Relaxed structures from a DFT study of SiI2OC(CH3)(CHC(CH3)(O)) adsorbed on Sc/Si-terminated ScSi(010) (axes c < a < b)

They can include metastable forms and reference structures, such as a clean host or a free molecule. Learned potentials proposed many of the starting structures, and made any amorphous part.

A slab (5 C, 7 H, 2 I, 2 O, 44 Sc and 45 Si atoms), relaxed in rev-vdW-DF2 with the first 44 atoms held:
105
Lattice="13.552 0 0 -4.034 11.804 0 0 0 25" pbc="T T F"
Sc 0.741 0.536 6
Sc 8.998 1.61 6
Sc 3.703 2.683 6
Sc 11.96 3.756 6
Sc 6.666 4.829 6
Sc 1.371 5.902 6
Sc 9.628 6.975 6
Sc 4.334 8.048 6
Sc -0.961 9.121 6
Sc 7.296 10.194 6
Sc 2.001 11.267 6
Si 3.388 0 6.562
Si 11.645 1.073 6.562
Si 6.35 2.146 6.562
Si 1.056 3.219 6.562
Si 9.313 4.292 6.562
Si 4.018 5.365 6.562
Si -1.276 6.439 6.562
Si 6.981 7.512 6.562
Si 1.686 8.585 6.562
Si 9.943 9.658 6.562
Si 4.649 10.731 6.562
Si 10.164 0 8.182
Si 4.869 1.073 8.182
Si -0.425 2.146 8.182
Si 7.832 3.219 8.182
Si 2.537 4.292 8.182
Si 10.794 5.365 8.182
Si 5.5 6.439 8.182
Si 0.205 7.512 8.182
Si 8.462 8.585 8.182
Si 3.167 9.658 8.182
Si -2.127 10.731 8.182
Sc 7.517 0.536 8.744
Sc 2.222 1.61 8.744
Sc 10.479 2.683 8.744
Sc 5.184 3.756 8.744
Sc -0.11 4.829 8.744
Sc 8.147 5.902 8.744
Sc 2.852 6.975 8.744
Sc -2.442 8.048 8.744
Sc 5.815 9.121 8.744
Sc 0.52 10.194 8.744
Sc 8.777 11.267 8.744
Sc 4.868 1.081 10.949
Sc -0.421 2.14 10.944
Sc 2.546 4.286 10.942
Sc 10.794 5.359 10.934
Sc 0.212 7.51 10.909
Sc 8.443 8.589 10.945
Sc -2.135 10.747 10.918
Sc 7.833 3.217 10.952
Sc 5.498 6.439 10.95
Sc 3.167 9.653 10.959
Sc 6.132 11.802 10.951
Si -2.473 8.038 11.443
Si 7.515 0.534 11.505
Si 2.225 1.606 11.531
Si 10.485 2.691 11.505
Si 5.185 3.748 11.51
Si -0.111 4.826 11.489
Si 8.155 5.9 11.503
Si 2.85 6.982 11.508
Si 5.807 9.122 11.521
Si 0.537 10.212 11.46
Si 8.781 11.262 11.528
Si -0.984 9.129 12.901
Si 0.743 0.537 13.139
Si 11.964 3.798 13.109
Si 1.381 5.884 13.077
Si 9.644 6.988 13.107
Si 9.004 1.621 13.173
Si 3.701 2.648 13.188
Si 6.68 4.825 13.174
Si 4.296 8.052 13.198
Si 7.311 10.199 13.192
Si 1.991 11.247 13.167
Sc 11.659 1.109 13.602
Sc 6.351 2.137 13.589
Sc 4.021 5.346 13.578
Sc 6.979 7.51 13.589
Sc 4.651 10.738 13.592
Sc 1.031 3.238 13.687
Sc 9.355 4.321 13.681
Sc -1.185 6.559 13.717
Sc -0.661 11.705 13.706
Sc 1.475 8.531 13.76
Sc 10.044 9.638 13.787
O -2.538 9.639 15.546
H 2.273 0.406 15.694
C 0.152 7.915 15.678
O -0.938 6.89 15.823
H 2.341 7.963 15.913
C -0.192 9.292 16.04
C -1.347 10.059 15.956
H 1.607 6.38 16.205
C 1.441 7.457 16.349
C -1.315 11.495 16.437
H 0.65 9.833 16.488
I 0.451 3.562 16.559
I 10.026 4.778 16.561
H 3.725 0.029 16.725
Si -1.129 5.906 17.22
H -1.987 11.628 17.301
H 1.493 7.696 17.428

A slab (5 C, 7 H, 2 I, 2 O, 44 Sc and 45 Si atoms), relaxed in rev-vdW-DF2 with the first 44 atoms held:
105
Lattice="13.552 0 0 -4.034 11.804 0 0 0 25" pbc="T T F"
Sc 0.741 0.536 6
Sc 8.998 1.61 6
Sc 3.703 2.683 6
Sc 11.96 3.756 6
Sc 6.666 4.829 6
Sc 1.371 5.902 6
Sc 9.628 6.975 6
Sc 4.334 8.048 6
Sc -0.961 9.121 6
Sc 7.296 10.194 6
Sc 2.001 11.267 6
Si 3.388 0 6.562
Si 11.645 1.073 6.562
Si 6.35 2.146 6.562
Si 1.056 3.219 6.562
Si 9.313 4.292 6.562
Si 4.018 5.365 6.562
Si -1.276 6.439 6.562
Si 6.981 7.512 6.562
Si 1.686 8.585 6.562
Si 9.943 9.658 6.562
Si 4.649 10.731 6.562
Si 10.164 0 8.182
Si 4.869 1.073 8.182
Si -0.425 2.146 8.182
Si 7.832 3.219 8.182
Si 2.537 4.292 8.182
Si 10.794 5.365 8.182
Si 5.5 6.439 8.182
Si 0.205 7.512 8.182
Si 8.462 8.585 8.182
Si 3.167 9.658 8.182
Si -2.127 10.731 8.182
Sc 7.517 0.536 8.744
Sc 2.222 1.61 8.744
Sc 10.479 2.683 8.744
Sc 5.184 3.756 8.744
Sc -0.11 4.829 8.744
Sc 8.147 5.902 8.744
Sc 2.852 6.975 8.744
Sc -2.442 8.048 8.744
Sc 5.815 9.121 8.744
Sc 0.52 10.194 8.744
Sc 8.777 11.267 8.744
Sc 4.881 1.063 10.918
Sc 7.855 3.217 10.938
Sc 2.527 4.295 10.931
Sc 5.488 6.441 10.943
Sc 0.195 7.517 10.934
Sc 3.161 9.654 10.938
Sc -2.129 10.729 10.949
Sc 6.132 11.794 10.938
Sc -0.416 2.153 10.958
Sc 10.79 5.36 10.957
Sc 8.456 8.583 10.95
Si 5.203 3.766 11.434
Si 7.521 0.531 11.496
Si 2.216 1.601 11.496
Si 10.498 2.681 11.518
Si -0.118 4.82 11.514
Si 8.138 5.905 11.499
Si 2.85 6.975 11.489
Si -2.453 8.05 11.509
Si 5.807 9.104 11.521
Si 0.511 10.206 11.527
Si 8.781 11.271 11.497
Si 3.759 2.673 12.955
Si 0.736 0.556 13.143
Si 9.018 1.579 13.126
Si 6.635 4.834 13.059
Si 1.351 5.928 13.083
Si 11.993 3.75 13.212
Si 9.61 6.963 13.176
Si 4.307 8.003 13.156
Si -0.969 9.151 13.182
Si 7.294 10.176 13.174
Si 2.007 11.275 13.156
Sc 11.65 1.059 13.591
Sc 6.372 2.162 13.63
Sc 9.262 4.26 13.65
Sc -1.284 6.456 13.576
Sc 1.68 8.587 13.569
Sc 9.94 9.664 13.59
Sc 4.639 10.708 13.579
Sc 6.948 7.468 13.7
Sc 3.408 0.113 13.789
Sc 1.27 3.294 13.812
Sc 3.921 5.203 13.794
O 3.266 0.966 15.617
C 2.752 4.223 15.696
O 4.261 4.244 15.733
H 2.735 6.391 16.015
C 2.263 1.635 16.155
C 2.057 3.016 16.185
I 7.436 2.987 16.273
H 1.19 5.587 16.325
H -3.09 11.748 16.278
C 2.279 5.472 16.432
I 6.387 6.906 16.573
H 1.187 3.276 16.8
C 1.304 0.76 16.928
Si 5.203 4.428 17.151
H 0.44 1.311 17.323
H 2.521 5.443 17.513
H 1.845 0.295 17.768

A slab (5 C, 7 H, 2 I, 2 O, 44 Sc and 45 Si atoms), relaxed in rev-vdW-DF2 with the first 44 atoms held:
105
Lattice="13.552 0 0 -4.034 11.804 0 0 0 25" pbc="T T F"
Sc 0.741 0.536 6
Sc 8.998 1.61 6
Sc 3.703 2.683 6
Sc 11.96 3.756 6
Sc 6.666 4.829 6
Sc 1.371 5.902 6
Sc 9.628 6.975 6
Sc 4.334 8.048 6
Sc -0.961 9.121 6
Sc 7.296 10.194 6
Sc 2.001 11.267 6
Si 3.388 0 6.562
Si 11.645 1.073 6.562
Si 6.35 2.146 6.562
Si 1.056 3.219 6.562
Si 9.313 4.292 6.562
Si 4.018 5.365 6.562
Si -1.276 6.439 6.562
Si 6.981 7.512 6.562
Si 1.686 8.585 6.562
Si 9.943 9.658 6.562
Si 4.649 10.731 6.562
Si 10.164 0 8.182
Si 4.869 1.073 8.182
Si -0.425 2.146 8.182
Si 7.832 3.219 8.182
Si 2.537 4.292 8.182
Si 10.794 5.365 8.182
Si 5.5 6.439 8.182
Si 0.205 7.512 8.182
Si 8.462 8.585 8.182
Si 3.167 9.658 8.182
Si -2.127 10.731 8.182
Sc 7.517 0.536 8.744
Sc 2.222 1.61 8.744
Sc 10.479 2.683 8.744
Sc 5.184 3.756 8.744
Sc -0.11 4.829 8.744
Sc 8.147 5.902 8.744
Sc 2.852 6.975 8.744
Sc -2.442 8.048 8.744
Sc 5.815 9.121 8.744
Sc 0.52 10.194 8.744
Sc 8.777 11.267 8.744
Sc 10.159 0.008 10.941
Sc 4.865 1.075 10.945
Sc -0.427 2.154 10.944
Sc 7.831 3.211 10.942
Sc 10.803 5.356 10.919
Sc 5.497 6.443 10.946
Sc 8.466 8.59 10.913
Sc 3.167 9.658 10.945
Sc 2.531 4.292 10.953
Sc 0.212 7.51 10.956
Sc -2.13 10.735 10.95
Si 7.518 0.54 11.52
Si 2.217 1.607 11.511
Si 10.469 2.69 11.511
Si 5.184 3.765 11.509
Si -0.111 4.844 11.525
Si 8.13 5.879 11.451
Si 2.853 6.972 11.513
Si -2.412 8.058 11.456
Si 5.815 9.119 11.506
Si 0.515 10.19 11.507
Si 8.779 11.266 11.499
Si 9.642 6.97 12.903
Si 11.961 3.753 13.125
Si 6.679 4.841 13.127
Si 4.353 8.039 13.108
Si 7.287 10.214 13.104
Si 0.731 0.501 13.187
Si 8.994 1.64 13.179
Si 3.702 2.692 13.171
Si 1.35 5.915 13.186
Si -0.978 9.112 13.167
Si 1.991 11.278 13.162
Sc 11.643 1.075 13.572
Sc 6.349 2.159 13.586
Sc 1.05 3.204 13.588
Sc 1.71 8.597 13.621
Sc -0.651 11.803 13.585
Sc 9.327 4.39 13.734
Sc 4.03 5.393 13.696
Sc 7.12 7.547 13.731
Sc 9.852 9.542 13.673
Sc 4.643 10.725 13.666
Sc -1.415 6.434 13.821
H 10.408 3.57 15.597
O 11.148 6.26 15.574
C 8.428 7.774 15.648
O 6.979 8.013 15.834
C 9.975 5.718 15.924
C 8.751 6.376 15.943
H 10.352 8.693 15.917
H 8.945 9.877 15.916
C 9.295 8.866 16.222
H 7.904 5.762 16.265
C 10.039 4.282 16.39
I 4.317 10.003 16.525
I 4.369 5.843 16.601
H 9.076 3.918 16.775
H 10.803 4.176 17.178
Si 6.055 7.968 17.274
H 9.335 8.882 17.329

A slab (5 C, 7 H, 2 I, 2 O, 44 Sc and 45 Si atoms), relaxed in rev-vdW-DF2 with the first 44 atoms held:
105
Lattice="13.552 0 0 -4.034 11.804 0 0 0 25" pbc="T T F"
Sc 0.741 0.536 6
Sc 8.998 1.61 6
Sc 3.703 2.683 6
Sc 11.96 3.756 6
Sc 6.666 4.829 6
Sc 1.371 5.902 6
Sc 9.628 6.975 6
Sc 4.334 8.048 6
Sc -0.961 9.121 6
Sc 7.296 10.194 6
Sc 2.001 11.267 6
Si 3.388 0 6.562
Si 11.645 1.073 6.562
Si 6.35 2.146 6.562
Si 1.056 3.219 6.562
Si 9.313 4.292 6.562
Si 4.018 5.365 6.562
Si -1.276 6.439 6.562
Si 6.981 7.512 6.562
Si 1.686 8.585 6.562
Si 9.943 9.658 6.562
Si 4.649 10.731 6.562
Si 10.164 0 8.182
Si 4.869 1.073 8.182
Si -0.425 2.146 8.182
Si 7.832 3.219 8.182
Si 2.537 4.292 8.182
Si 10.794 5.365 8.182
Si 5.5 6.439 8.182
Si 0.205 7.512 8.182
Si 8.462 8.585 8.182
Si 3.167 9.658 8.182
Si -2.127 10.731 8.182
Sc 7.517 0.536 8.744
Sc 2.222 1.61 8.744
Sc 10.479 2.683 8.744
Sc 5.184 3.756 8.744
Sc -0.11 4.829 8.744
Sc 8.147 5.902 8.744
Sc 2.852 6.975 8.744
Sc -2.442 8.048 8.744
Sc 5.815 9.121 8.744
Sc 0.52 10.194 8.744
Sc 8.777 11.267 8.744
Sc 10.168 0.001 10.946
Sc 4.883 1.063 10.921
Sc 2.518 4.303 10.911
Sc 5.495 6.449 10.938
Sc 0.195 7.509 10.938
Sc 3.169 9.658 10.931
Sc -0.426 2.156 10.967
Sc 7.844 3.208 10.961
Sc 10.793 5.357 10.965
Sc 8.463 8.582 10.952
Sc -2.122 10.728 10.955
Si 5.213 3.781 11.414
Si 7.524 0.538 11.503
Si 2.195 1.596 11.456
Si 10.483 2.683 11.539
Si -0.116 4.816 11.531
Si 8.14 5.895 11.507
Si 2.852 6.978 11.489
Si -2.449 8.048 11.513
Si 5.816 9.113 11.515
Si 0.513 10.197 11.507
Si 8.789 11.275 11.512
Si 3.72 2.711 12.857
Si 6.634 4.808 13.068
Si 1.361 5.922 13.104
Si 4.317 8.012 13.149
Si 2.029 11.242 13.096
Si 0.766 0.556 13.172
Si 8.975 1.588 13.162
Si 11.999 3.748 13.234
Si 9.616 6.96 13.18
Si -0.956 9.166 13.193
Si 7.3 10.178 13.175
Sc 11.644 1.059 13.599
Sc -1.277 6.466 13.585
Sc 1.689 8.584 13.565
Sc 9.948 9.66 13.591
Sc 4.648 10.703 13.582
Sc 3.501 0.155 13.723
Sc 9.255 4.262 13.689
Sc 3.951 5.244 13.723
Sc 6.954 7.473 13.677
Sc 6.164 2.1 13.834
Sc 1.331 3.26 13.815
O 4.642 1.412 15.294
C 2.928 4.115 15.738
O 4.353 4.574 15.713
C 3.459 1.555 15.903
H -1.023 11.183 15.875
C 2.717 2.717 16.09
H 2.261 6.122 16.232
I 7.634 3.24 16.28
C 2.978 0.27 16.55
H 1.041 4.871 16.491
C 2.119 5.087 16.581
I 6.481 7.097 16.592
H 1.814 2.553 16.694
H 1.951 0.346 16.928
Si 5.346 4.668 17.127
H 3.658 0.003 17.375
H 2.383 5.041 17.656

A slab (44 Sc and 44 Si atoms), relaxed in rev-vdW-DF2 with the first 44 atoms held:
88
Lattice="13.552 0 0 -4.034 11.804 0 0 0 20" pbc="T T F"
Sc 0.741 0.536 6
Sc 8.998 1.61 6
Sc 3.703 2.683 6
Sc 11.96 3.756 6
Sc 6.666 4.829 6
Sc 1.371 5.902 6
Sc 9.628 6.975 6
Sc 4.334 8.048 6
Sc -0.961 9.121 6
Sc 7.296 10.194 6
Sc 2.001 11.267 6
Si 3.388 0 6.562
Si 11.645 1.073 6.562
Si 6.35 2.146 6.562
Si 1.056 3.219 6.562
Si 9.313 4.292 6.562
Si 4.018 5.365 6.562
Si -1.276 6.439 6.562
Si 6.981 7.512 6.562
Si 1.686 8.585 6.562
Si 9.943 9.658 6.562
Si 4.649 10.731 6.562
Si 10.164 0 8.182
Si 4.869 1.073 8.182
Si -0.425 2.146 8.182
Si 7.832 3.219 8.182
Si 2.537 4.292 8.182
Si 10.794 5.365 8.182
Si 5.5 6.439 8.182
Si 0.205 7.512 8.182
Si 8.462 8.585 8.182
Si 3.167 9.658 8.182
Si -2.127 10.731 8.182
Sc 7.517 0.536 8.744
Sc 2.222 1.61 8.744
Sc 10.479 2.683 8.744
Sc 5.184 3.756 8.744
Sc -0.11 4.829 8.744
Sc 8.147 5.902 8.744
Sc 2.852 6.975 8.744
Sc -2.442 8.048 8.744
Sc 5.815 9.121 8.744
Sc 0.52 10.194 8.744
Sc 8.777 11.267 8.744
Sc 10.164 0 10.941
Sc 4.869 1.074 10.941
Sc -0.425 2.147 10.941
Sc 7.832 3.22 10.941
Sc 2.537 4.293 10.941
Sc 10.794 5.366 10.941
Sc 5.5 6.439 10.941
Sc 0.205 7.512 10.941
Sc 8.462 8.585 10.941
Sc 3.168 9.659 10.941
Sc -2.127 10.731 10.941
Si 7.517 0.537 11.496
Si 2.222 1.61 11.496
Si 10.479 2.683 11.496
Si 5.184 3.757 11.496
Si -0.11 4.83 11.496
Si 8.147 5.902 11.496
Si 2.852 6.976 11.496
Si -2.442 8.048 11.496
Si 5.815 9.122 11.496
Si 0.52 10.195 11.496
Si 8.777 11.268 11.496
Si 0.741 0.537 13.165
Si 8.998 1.61 13.166
Si 3.703 2.684 13.165
Si 11.96 3.756 13.165
Si 6.666 4.829 13.166
Si 1.371 5.903 13.166
Si 9.628 6.975 13.166
Si 4.334 8.049 13.166
Si -0.961 9.122 13.165
Si 7.296 10.195 13.166
Si 2.002 11.268 13.166
Sc 3.388 0.001 13.569
Sc 11.645 1.073 13.569
Sc 6.35 2.147 13.569
Sc 1.056 3.22 13.569
Sc 9.313 4.293 13.569
Sc 4.018 5.366 13.569
Sc -1.276 6.439 13.57
Sc 6.981 7.512 13.57
Sc 1.687 8.586 13.57
Sc 9.944 9.658 13.569
Sc 4.649 10.731 13.57
